Relaxed crystal structures

HfZr2O6 (C2/c), relaxed in r2SCAN:
{"group": "C2/c", "cell": {"a": 11.606, "b": 5.081, "c": 7.287, "beta": 109.82}, "sites": [["Hf", "4e", 0, 0.0004, 0.25], ["Zr", "8f", 0.1664, 0.5002, 0.5831], ["O", "8f", 0.1481, 0.7505, 0.3504], ["O", "8f", 0.3162, 0.2512, 0.6848], ["O", "8f", 0.4823, 0.7484, 0.0182]]}

ThZr2O6 (C2/c), relaxed in r2SCAN:
{"group": "C2/c", "cell": {"a": 12.37, "b": 5.449, "c": 7.759, "beta": 114.24}, "sites": [["Th", "4e", 0, -0.036, 0.25], ["Zr", "8f", 0.1535, 0.5309, 0.6245], ["O", "8f", 0.14, 0.6461, 0.3625], ["O", "8f", 0.3109, 0.348, 0.7137], ["O", "8f", 0.4764, 0.7597, 0.0112]]}

ThZr2O6 (Pmmn), relaxed in r2SCAN:
{"group": "Pmmn", "origin": 1, "cell": {"a": 11.12, "b": 3.736, "c": 5.39}, "sites": [["Th", "2a", 0, 0, 0.2679], ["Zr", "4f", 0.3335, 0, 0.2404], ["O", "2b", 0, 0.5, 0.5075], ["O", "2b", 0, 0.5, 0.9691], ["O", "4f", 0.3251, 0.5, 0.4323], ["O", "4f", 0.3258, 0.5, 0.9539]]}

Zr2SiO6 (C2/c), relaxed in r2SCAN:
{"group": "C2/c", "cell": {"a": 11.417, "b": 4.731, "c": 7.715, "beta": 114.28}, "sites": [["Si", "4e", 0, 0.0423, 0.25], ["Zr", "8f", 0.1682, 0.5078, 0.5689], ["O", "8f", 0.1249, 0.8331, 0.3447], ["O", "8f", 0.2683, 0.1373, 0.6545], ["O", "8f", 0.499, 0.7629, 0.0831]]}

ThZr2O6 (C2/c), relaxed in r2SCAN:
{"group": "C2/c", "cell": {"a": 15.833, "b": 5.352, "c": 5.416, "beta": 95.22}, "sites": [["Th", "4e", 0, 0.2554, 0.25], ["Zr", "8f", 0.1759, 0.2144, 0.7357], ["O", "8f", 0.2605, 1.0034, 0.5311], ["O", "8f", 0.0781, 0.4263, 0.6027], ["O", "8f", 0.0976, -0.044, 0.4817]]}
